Relaxed structures: I41/amd WB(001) on R3m InGaZnO4(11-20)

10 cells of WB(001) on 2 of InGaZnO4(11-20), with [110] along [1-10-1]; the film is strained by +2.1% and −1.3% in the plane and −0.1% along its normal. The learned potential PET-MAD placed the film on the substrate, for up to three pairs of terminations. DFT then relaxed up to 6 Å on each side of the interface, with the rest of the substrate held and the rest of the film rigid, and the same atoms of each slab alone.

The interface (60 B, 22 Ga, 22 In, 88 O, 60 W and 22 Zn atoms), relaxed in r2SCAN+rVV10:
274
Lattice="1.911 8.5737 0 -11.4659 0 0 0 0 43.2" pbc="T T F"
O -7.577 4.18 6.727
O -1.844 4.18 6.727
O -5.42 2.14 6.838
O 0.313 2.14 6.838
O -7.63 7.833 6.757
O -1.897 7.833 6.757
O -9.683 5.733 6.87
O -3.95 5.733 6.87
In -9.531 3.436 6.985
In -3.798 3.436 6.985
Ga -7.837 6.018 6.999
Ga -2.104 6.018 6.999
Zn -11.1 0.28 7.096
Zn -5.367 0.28 7.096
O -8.553 2 8.398
O -2.82 2 8.398
In -6.665 3.05 8.399
In -0.932 3.05 8.399
O -4.706 8.067 8.366
O 1.027 8.067 8.366
Zn -6.638 8.566 8.38
Zn -0.905 8.566 8.38
O -6.696 6.097 8.543
Ga -4.809 6.088 8.479
O -0.963 6.097 8.543
Ga 0.924 6.088 8.479
O -4.853 4.138 8.711
O 0.88 4.138 8.711
O -5.755 1.94 10.128
O -0.022 1.94 10.128
O -7.678 4.095 10.121
O -1.945 4.095 10.121
O -9.55 6.177 10.136
O -3.817 6.177 10.136
O -7.597 8.072 10.091
O -1.864 8.072 10.091
Zn -9.534 8.552 10.148
Zn -3.801 8.552 10.148
In -9.554 2.963 10.155
In -3.821 2.963 10.155
Ga -7.65 6.053 10.159
Ga -1.917 6.053 10.159
Zn -8.599 0.006 11.784
Zn -2.867 0.006 11.784
O -8.599 1.974 11.784
O -2.867 1.974 11.784
In -6.688 3.033 11.784
In -0.956 3.033 11.784
O -10.51 4.107 11.784
O -4.777 4.107 11.784
O -6.688 6.074 11.784
Ga -4.777 6.055 11.784
O -0.956 6.074 11.784
Ga 0.956 6.055 11.784
O -4.777 8.024 11.784
O 0.956 8.024 11.784
Zn -5.733 0.006 13.439
Zn 0 0.006 13.439
O -5.733 1.974 13.439
O 0 1.974 13.439
In -9.555 3.033 13.439
In -3.822 3.033 13.439
O -7.644 4.107 13.439
O -1.911 4.107 13.439
O -9.555 6.074 13.439
Ga -7.644 6.055 13.439
O -3.822 6.074 13.439
Ga -1.911 6.055 13.439
O -7.644 8.024 13.439
O -1.911 8.024 13.439
Zn -8.599 0.006 15.094
Zn -2.867 0.006 15.094
O -8.599 1.974 15.094
O -2.867 1.974 15.094
In -6.688 3.033 15.094
In -0.956 3.033 15.094
O -10.51 4.107 15.094
O -4.777 4.107 15.094
O -6.688 6.074 15.094
Ga -4.777 6.055 15.094
O -0.956 6.074 15.094
Ga 0.956 6.055 15.094
O -4.777 8.024 15.094
O 0.956 8.024 15.094
Zn -5.733 0.006 16.749
Zn 0 0.006 16.749
O -5.733 1.974 16.749
O 0 1.974 16.749
In -9.555 3.033 16.749
In -3.822 3.033 16.749
O -7.644 4.107 16.749
O -1.911 4.107 16.749
O -9.555 6.074 16.749
Ga -7.644 6.055 16.749
O -3.822 6.074 16.749
Ga -1.911 6.055 16.749
O -7.644 8.024 16.749
O -1.911 8.024 16.749
Zn -8.599 0.006 18.404
Zn -2.867 0.006 18.404
O -8.599 1.974 18.404
O -2.867 1.974 18.404
In -6.688 3.033 18.404
In -0.956 3.033 18.404
O -10.51 4.107 18.404
O -4.777 4.107 18.404
O -6.688 6.074 18.404
Ga -4.777 6.055 18.404
O -0.956 6.074 18.404
Ga 0.956 6.055 18.404
O -4.777 8.024 18.404
O 0.956 8.024 18.404
Zn -5.733 0.07 20.043
In -9.574 3.012 20.023
In -3.833 3.066 20.043
O -7.63 4.108 19.963
O -9.527 6.02 20.04
Ga -1.936 6.051 20.005
O -1.928 8.074 20.04
Zn -9.49 8.565 20.014
O -0.036 1.943 20.058
O -5.745 2.041 20.144
O -1.939 4.089 20.067
Ga -7.605 6.042 20.102
O -3.818 6.1 20.08
O -7.611 8.018 20.081
O -0.938 6.128 21.534
O 0.829 4.016 21.62
O -6.411 6.301 21.623
Zn -0.801 8.551 21.588
O -8.648 1.907 21.662
O -2.852 1.96 21.656
In -6.81 3.14 21.705
Ga 0.976 5.935 21.699
O 1.07 7.907 21.656
In -0.984 2.983 21.769
O -4.791 4.148 21.8
Ga -4.567 6.165 21.828
O -4.588 8.227 21.839
Zn -6.625 8.499 21.784
O -8.241 4.639 22.451
In -9.565 3.085 23.241
In -3.784 3 23.273
Ga -1.467 6.111 23.336
Zn -3.384 8.525 23.328
Zn 1.829 8.452 23.299
O -0.066 1.825 23.419
Ga -7.182 5.816 23.37
O -3.446 6.436 23.374
O -7.844 7.647 23.431
O -1.882 4.187 23.46
O -1.333 8.138 23.462
O 0.582 5.902 23.572
O -6.863 2.205 23.79
B -6.814 2.955 24.931
B -5.832 7.181 25.335
B -5.107 0.329 25.427
B -9.436 1.227 25.383
B -2.402 1.993 25.374
B 0.286 3.749 25.445
B -4.146 4.57 25.424
B -8.531 5.462 25.425
B 1.21 8.048 25.373
W 0.78 5.892 25.547
B -1.461 6.279 25.506
W -0.221 1.63 25.553
W -1.897 4.147 25.627
W -3.68 6.67 25.605
W -8.005 7.66 25.582
W -1.015 8.42 25.589
W -6.338 5.064 25.716
W -7.286 0.743 25.752
W -4.526 2.442 25.77
W -9.057 3.327 25.854
W -6.789 2.856 27.508
W -5.077 0.292 27.608
W -9.485 1.15 27.624
W -2.396 2.02 27.605
W 0.252 3.75 27.641
W -4.12 4.604 27.636
W -8.532 5.497 27.631
W -1.46 6.302 27.623
W -5.848 7.181 27.601
W 1.234 8.036 27.582
B -7.283 0.731 28.231
B -0.212 1.595 28.235
B -4.591 2.442 28.232
B -9.004 3.323 28.237
B -1.931 4.164 28.249
B -6.332 5.027 28.221
B 0.745 5.894 28.244
B -3.65 6.735 28.244
B -8.047 7.607 28.249
B -0.962 8.449 28.225
B -10.821 0.309 29.317
B -3.742 1.162 29.309
B -8.131 2.037 29.287
B -1.072 2.879 29.328
B -5.477 3.732 29.289
B -9.857 4.604 29.329
B -2.789 5.455 29.332
B -7.182 6.318 29.319
B -0.107 7.173 29.302
B -4.503 8.021 29.323
W -1.546 0.736 30.024
W -5.95 1.603 30.003
W -10.334 2.457 30.029
W -3.269 3.303 30.03
W -7.654 4.162 30.01
W -0.591 5.029 30.039
W -4.994 5.882 30.029
W -9.386 6.749 30.038
W -2.307 7.6 30.034
W -6.702 8.464 30.031
W -10.815 0.312 31.787
W -3.744 1.169 31.787
W -8.14 2.026 31.787
W -1.069 2.884 31.787
W -5.464 3.741 31.787
W -9.86 4.598 31.787
W -2.789 5.456 31.787
W -7.184 6.313 31.787
W -0.114 7.171 31.787
W -4.509 8.028 31.787
B -1.547 0.741 32.472
B -5.942 1.598 32.472
B -10.337 2.455 32.472
B -3.267 3.313 32.472
B -7.662 4.17 32.472
B -0.591 5.027 32.472
B -4.987 5.885 32.472
B -9.382 6.742 32.472
B -2.311 7.599 32.472
B -6.706 8.457 32.472
B -7.28 0.741 33.561
B -0.209 1.598 33.561
B -4.604 2.455 33.561
B -9 3.313 33.561
B -1.929 4.17 33.561
B -6.324 5.027 33.561
B 0.746 5.885 33.561
B -3.649 6.742 33.561
B -8.044 7.6 33.561
B -0.974 8.457 33.561
W -5.08 0.311 34.194
W -9.475 1.169 34.194
W -2.405 2.026 34.194
W -6.8 2.883 34.194
W 0.271 3.741 34.194
W -4.125 4.598 34.194
W -8.52 5.455 34.194
W -1.449 6.313 34.194
W -5.845 7.17 34.194
W 1.226 8.027 34.194
W -7.279 0.741 36.008
W -0.208 1.598 36.008
W -4.603 2.456 36.008
W -8.999 3.313 36.008
W -1.928 4.17 36.008
W -6.323 5.028 36.008
W 0.747 5.885 36.008
W -3.648 6.743 36.008
W -8.043 7.6 36.008
W -0.973 8.457 36.008
B -5.082 0.312 36.495
B -9.477 1.17 36.495
B -2.407 2.027 36.495
B -6.802 2.884 36.495
B 0.269 3.742 36.495
B -4.127 4.599 36.495
B -8.522 5.457 36.495
B -1.451 6.314 36.495
B -5.847 7.171 36.495
B 1.224 8.029 36.495

The strained slab of I41/amd WB(001) alone (60 B and 60 W atoms), relaxed in r2SCAN+rVV10:
120
Lattice="1.911 8.5737 0 -11.4659 0 0 0 0 25.6" pbc="T T F"
B -5.055 0.338 7.224
B -9.45 1.195 7.224
B -2.379 2.053 7.224
B -6.775 2.91 7.224
B 0.296 3.767 7.224
B -4.099 4.625 7.224
B -8.495 5.482 7.224
B -1.424 6.34 7.224
B -5.819 7.197 7.224
B 1.252 8.054 7.224
W -7.252 0.766 7.678
W -0.182 1.624 7.678
W -4.577 2.481 7.678
W -8.972 3.339 7.678
W -1.901 4.196 7.678
W -6.297 5.053 7.678
W 0.774 5.911 7.678
W -3.621 6.768 7.678
W -8.017 7.625 7.678
W -0.946 8.483 7.678
W -5.055 0.338 9.5
W -9.45 1.195 9.5
W -2.379 2.053 9.5
W -6.775 2.91 9.5
W 0.296 3.767 9.5
W -4.099 4.625 9.5
W -8.495 5.482 9.5
W -1.424 6.34 9.5
W -5.819 7.197 9.5
W 1.252 8.054 9.5
B -7.252 0.766 10.158
B -0.182 1.624 10.158
B -4.577 2.481 10.158
B -8.972 3.339 10.158
B -1.902 4.196 10.158
B -6.297 5.053 10.158
B 0.774 5.911 10.158
B -3.622 6.768 10.158
B -8.017 7.625 10.158
B -0.946 8.483 10.158
B -10.788 0.338 11.223
B -3.717 1.195 11.223
B -8.112 2.053 11.223
B -1.042 2.91 11.223
B -5.437 3.767 11.223
B -9.832 4.625 11.223
B -2.761 5.482 11.223
B -7.157 6.339 11.223
B -0.086 7.197 11.223
B -4.481 8.054 11.223
W -1.519 0.766 11.908
W -5.914 1.624 11.908
W -10.31 2.481 11.908
W -3.239 3.339 11.908
W -7.634 4.196 11.908
W -0.564 5.053 11.908
W -4.959 5.911 11.908
W -9.354 6.768 11.908
W -2.284 7.625 11.908
W -6.679 8.483 11.908
W -10.788 0.338 13.684
W -3.717 1.195 13.684
W -8.112 2.053 13.684
W -1.042 2.91 13.684
W -5.437 3.767 13.684
W -9.832 4.625 13.684
W -2.762 5.482 13.684
W -7.157 6.339 13.684
W -0.086 7.197 13.684
W -4.481 8.054 13.684
B -1.519 0.767 14.369
B -5.915 1.624 14.369
B -10.31 2.481 14.369
B -3.239 3.339 14.369
B -7.635 4.196 14.369
B -0.564 5.054 14.369
B -4.959 5.911 14.369
B -9.354 6.768 14.369
B -2.284 7.626 14.369
B -6.679 8.483 14.369
B -7.253 0.767 15.458
B -0.182 1.624 15.458
B -4.577 2.481 15.458
B -8.972 3.339 15.458
B -1.902 4.196 15.458
B -6.297 5.054 15.458
B 0.774 5.911 15.458
B -3.622 6.768 15.458
B -8.017 7.626 15.458
B -0.946 8.483 15.458
W -5.053 0.337 16.091
W -9.448 1.195 16.091
W -2.377 2.052 16.091
W -6.773 2.909 16.091
W 0.298 3.767 16.091
W -4.097 4.624 16.091
W -8.492 5.481 16.091
W -1.422 6.339 16.091
W -5.817 7.196 16.091
W 1.254 8.053 16.091
W -7.251 0.767 17.905
W -0.181 1.625 17.905
W -4.576 2.482 17.905
W -8.971 3.339 17.905
W -1.901 4.197 17.905
W -6.296 5.054 17.905
W 0.775 5.911 17.905
W -3.621 6.769 17.905
W -8.016 7.626 17.905
W -0.945 8.483 17.905
B -5.055 0.338 18.392
B -9.45 1.196 18.392
B -2.379 2.053 18.392
B -6.775 2.911 18.392
B 0.296 3.768 18.392
B -4.099 4.625 18.392
B -8.495 5.483 18.392
B -1.424 6.34 18.392
B -5.819 7.197 18.392
B 1.252 8.055 18.392
